Relaxed structures from a DFT study of the hcp Ti(0001) / Al-terminated θ-CuAl2(110) junction

They can include metastable forms and reference structures, such as a clean host or a free molecule. Learned potentials proposed many of the starting structures, and made any amorphous part.

The stack (Al10Cu6Ti15), relaxed in r2SCAN under constraints:
31
Lattice="4.98 0 0 -2.5276 4.2907 0 0 0 34" pbc="T T F"
Ti 3.324 0.008 6.5
Ti 0.822 1.438 6.5
Ti -1.681 2.868 6.5
Ti 2.473 1.422 8.861
Ti -0.029 2.853 8.861
Ti 2.448 4.283 8.861
Ti 3.33 0.008 11.229
Ti 0.825 1.44 11.229
Ti -1.676 2.87 11.235
Ti 2.511 1.476 13.645
Ti -0.107 2.847 13.652
Ti 2.494 4.207 13.653
Ti 0.813 1.435 15.795
Ti 0.812 4.282 15.795
Ti -1.673 2.865 16.376
Al 2.08 0.718 18.042
Cu -0.411 0.719 18.182
Cu 0.817 2.863 18.182
Al -1.673 2.865 19.204
Al 3.328 0.001 20.375
Al 0.83 1.429 20.375
Al -1.674 2.859 21.828
Cu -0.41 0.713 22.454
Cu 0.816 2.859 22.454
Al 2.08 0.712 23.155
Al -0.485 2.178 24.513
Al 2.117 3.537 24.513
Al 2.08 0.712 25.872
Cu -0.41 0.712 26.591
Cu 0.816 2.858 26.591
Al -1.674 2.858 27.311

The stack (Al10Cu6Ti14), relaxed in r2SCAN under constraints:
30
Lattice="4.98 0 0 -2.5276 4.2907 0 0 0 34" pbc="T T F"
Ti 3.324 0.008 6.5
Ti 0.822 1.438 6.5
Ti -1.681 2.868 6.5
Ti 2.473 1.422 8.861
Ti -0.029 2.853 8.861
Ti 2.448 4.283 8.861
Ti 3.329 0.027 11.19
Ti -1.667 2.882 11.195
Ti 0.839 1.465 11.404
Ti 2.712 1.419 13.613
Ti -0.125 3.081 13.597
Ti 2.32 4.115 13.593
Ti 0.837 1.439 15.59
Al -1.713 2.917 15.851
Ti 3.347 0.049 16.219
Al -0.329 2.125 17.88
Cu 0.905 0.031 18.014
Cu 2.091 2.163 18.005
Al 3.366 0.019 19.267
Al -1.701 2.91 19.982
Al 1.025 1.353 20.556
Cu 3.649 1.241 21.678
Cu -0.076 3.438 21.681
Al 2.375 3.426 22.423
Al 2.338 0.601 23.781
Al -0.041 1.96 23.781
Al 2.375 3.426 25.139
Cu 3.639 1.281 25.859
Cu -0.115 3.426 25.859
Al 1.149 1.281 26.579

The stack (Al10Cu6Ti15), relaxed in r2SCAN under constraints:
31
Lattice="4.98 0 0 -2.5276 4.2907 0 0 0 34" pbc="T T F"
Ti 3.324 0.008 6.5
Ti 0.822 1.438 6.5
Ti -1.681 2.868 6.5
Ti 2.473 1.422 8.861
Ti -0.029 2.853 8.861
Ti 2.448 4.283 8.861
Ti 3.329 0.03 11.256
Ti 0.842 1.461 11.256
Ti -1.674 2.865 11.253
Ti 0.057 0.007 13.647
Ti 2.46 1.391 13.698
Ti -0.043 2.913 13.668
Ti -0.797 1.418 15.842
Ti 1.629 2.887 15.842
Ti -0.863 4.276 16.415
Al 2.9 2.141 18.085
Cu 0.412 2.144 18.23
Cu 1.639 4.29 18.231
Al -0.855 4.284 19.245
Al -0.825 1.438 20.42
Al 1.657 2.866 20.42
Al 1.687 0.016 21.869
Cu 4.176 0.012 22.499
Cu 0.421 2.158 22.499
Al 2.913 2.161 23.2
Al 0.498 0.695 24.558
Al 0.349 3.626 24.558
Al 2.913 2.161 25.916
Cu 4.177 0.015 26.636
Cu 0.423 2.161 26.636
Al 1.687 0.015 27.356

The stack (Al10Cu6Ti15, net moment 3.6 μB), relaxed in r2SCAN under constraints:
31
Lattice="4.98 0 0 -2.5276 4.2907 0 0 0 34" pbc="T T F"
Ti 3.324 0.008 6.5
Ti 0.822 1.438 6.5
Ti -1.681 2.868 6.5
Ti 2.473 1.422 8.861
Ti -0.029 2.853 8.861
Ti 2.448 4.283 8.861
Ti 3.327 0.009 11.233
Ti 0.824 1.44 11.233
Ti -1.679 2.869 11.242
Ti 2.51 1.483 13.658
Ti -0.107 2.854 13.661
Ti 2.492 4.215 13.66
Ti 0.808 1.439 15.81
Ti 0.809 4.285 15.81
Ti -1.679 2.865 16.397
Al 2.075 0.719 18.062
Cu -0.416 0.721 18.205
Cu 0.813 2.865 18.205
Al -1.678 2.867 19.226
Al 3.322 0.004 20.396
Al 0.825 1.431 20.396
Al -1.679 2.863 21.852
Cu -0.415 0.717 22.475
Cu 0.81 2.862 22.475
Al 2.074 0.717 23.175
Al -0.49 2.182 24.534
Al 2.111 3.542 24.534
Al 2.074 0.717 25.892
Cu -0.416 0.717 26.612
Cu 0.811 2.862 26.612
Al -1.679 2.862 27.331

One of the parted halves (Ti15), relaxed in r2SCAN with the first 6 atoms held:
15
Lattice="4.98 0 0 -2.5276 4.2907 0 0 0 34" pbc="T T F"
Ti 3.324 0.008 6.5
Ti 0.822 1.438 6.5
Ti -1.681 2.868 6.5
Ti 2.473 1.422 8.861
Ti -0.029 2.853 8.861
Ti 2.448 4.283 8.861
Ti 3.334 0.023 11.242
Ti 0.83 1.452 11.24
Ti -1.673 2.884 11.24
Ti 2.478 1.437 13.667
Ti -0.045 2.848 13.668
Ti 2.46 4.269 13.671
Ti 3.33 0.018 15.852
Ti 0.828 1.449 15.863
Ti -1.674 2.876 15.906

One of the parted halves (Ti15, net moment 7.5 μB), relaxed in r2SCAN with the first 6 atoms held:
15
Lattice="4.98 0 0 -2.5276 4.2907 0 0 0 34" pbc="T T F"
Ti 3.324 0.008 6.5
Ti 0.822 1.438 6.5
Ti -1.681 2.868 6.5
Ti 2.473 1.422 8.861
Ti -0.029 2.853 8.861
Ti 2.448 4.283 8.861
Ti 3.327 0.01 11.242
Ti 0.824 1.44 11.241
Ti -1.679 2.871 11.242
Ti 2.473 1.422 13.677
Ti -0.032 2.851 13.676
Ti 2.448 4.279 13.678
Ti 3.325 0.01 15.914
Ti 0.823 1.442 15.914
Ti -1.678 2.871 15.918

One of the parted halves (Al10Cu6), relaxed in r2SCAN with the first 7 atoms held:
16
Lattice="4.98 0 0 -2.5276 4.2907 0 0 0 34" pbc="T T F"
Al 2.074 0.717 23.175
Al -0.49 2.182 24.534
Al 2.111 3.542 24.534
Al 2.074 0.717 25.892
Cu -0.416 0.717 26.612
Cu 0.811 2.862 26.612
Al -1.679 2.862 27.331
Al 2.07 0.718 17.961
Cu -0.42 0.719 18.372
Cu 0.807 2.864 18.372
Al -1.683 2.864 18.991
Al 3.282 0.027 20.446
Al 0.863 1.409 20.446
Al -1.68 2.862 21.754
Cu -0.416 0.717 22.488
Cu 0.811 2.862 22.488
